Relaxed crystal structures

CaBeCO2F4 (C2), relaxed in r2SCAN:
{"group": "C2", "cell": {"a": 6.834, "b": 5.835, "c": 7.013, "beta": 114.36}, "sites": [["Ca", "2a", 0, 0, 0], ["Be", "2a", 0, 0.5191, 0], ["F", "4c", 0.1815, 0.3538, 0.0065], ["F", "4c", 0.084, 0.6742, 0.1939], ["C", "2b", 0, 0.1171, 0.5], ["O", "4c", 0.0734, 0.1178, 0.3777]]}

SrCa(CO3)2 (P21), relaxed in r2SCAN:
{"group": "P2_1", "cell": {"a": 4.524, "b": 6.748, "c": 8.627, "beta": 90.62}, "sites": [["Ca", "2a", 0.2779, 0.01, 0.7623], ["Sr", "2a", 0.7883, 0.492, 0.7346], ["C", "2a", 0.281, 0.6354, 0.0003], ["O", "2a", 0.5262, 0.5433, 0.9852], ["O", "2a", 0.1447, 0.7067, 0.8813], ["O", "2a", 0.1753, 0.6554, 0.1385], ["C", "2a", 0.7615, 0.8711, 0.503], ["O", "2a", -0.007, 0.9722, 0.5347], ["O", "2a", 0.5931, 0.8071, 0.6107], ["O", "2a", 0.699, 0.8329, 0.3583]]}

CaBe(CO3)F2 (Pma2), relaxed in r2SCAN:
{"group": "Pma2", "cell": {"a": 6.959, "b": 6.565, "c": 4.46}, "sites": [["Ca", "2c", 0.25, 0.129, 0], ["Be", "2c", 0.25, 0.6701, 0.0705], ["C", "2c", 0.25, 0.4496, 0.5778], ["O", "2c", 0.25, 0.2664, 0.4818], ["O", "2c", 0.25, 0.4709, 0.8686], ["O", "2c", 0.25, 0.6085, 0.4172], ["F", "4d", 0.0774, 0.8187, 0.0114]]}

CaCO2(BF4)F (C2221), relaxed in r2SCAN:
{"group": "C222_1", "cell": {"a": 4.118, "b": 22.397, "c": 6.656}, "sites": [["Ca", "4b", 0, 0.1701, 0.25], ["F", "4b", 0, 0.6388, 0.25], ["B", "4b", 0, 0.7985, 0.25], ["F", "8c", 0.2701, 0.2617, 0.3451], ["F", "8c", 0.6405, 0.3342, 0.3979], ["C", "4a", 0.0677, 0, 0], ["O", "8c", 0.0677, 0.0511, 0.0283]]}

CaBe(CO3)F2 (Pm), no spin, relaxed in r2SCAN:
{"group": "Pm", "cell": {"a": 6.245, "b": 6.934, "c": 4.394, "beta": 106.45}, "sites": [["Ca", "1a", 0.1066, 0, 0.9093], ["Be", "1a", 0.7125, 0, 0.0876], ["C", "1a", 0.4836, 0, 0.4828], ["O", "1a", 0.2922, 0, 0.5217], ["O", "1a", 0.4924, 0, 0.1902], ["O", "1a", 0.6681, 0, 0.7057], ["F", "2c", 0.8709, 0.175, 0.2013], ["Ca", "1b", 0.9091, 0.5, 0.1598], ["Be", "1b", 0.291, 0.5, 0.845], ["C", "1b", 0.5208, 0.5, 0.4265], ["O", "1b", 0.7106, 0.5, 0.6239], ["O", "1b", 0.5141, 0.5, 0.1284], ["O", "1b", 0.3335, 0.5, 0.4994], ["F", "2c", 0.138, 0.3258, 0.8689]]}

CaBe(CO3)F2 (Pm), relaxed in r2SCAN:
{"group": "Pm", "cell": {"a": 6.244, "b": 6.934, "c": 4.394, "beta": 106.45}, "sites": [["Ca", "1a", 0.1066, 0, 0.9093], ["Be", "1a", 0.7125, 0, 0.0876], ["C", "1a", 0.4836, 0, 0.4828], ["O", "1a", 0.2922, 0, 0.5217], ["O", "1a", 0.4924, 0, 0.1902], ["O", "1a", 0.6681, 0, 0.7057], ["F", "2c", 0.8709, 0.175, 0.2013], ["Ca", "1b", 0.909, 0.5, 0.1597], ["Be", "1b", 0.291, 0.5, 0.8449], ["C", "1b", 0.5208, 0.5, 0.4264], ["O", "1b", 0.7106, 0.5, 0.6238], ["O", "1b", 0.5141, 0.5, 0.1283], ["O", "1b", 0.3335, 0.5, 0.4992], ["F", "2c", 0.1379, 0.3258, 0.8688]]}
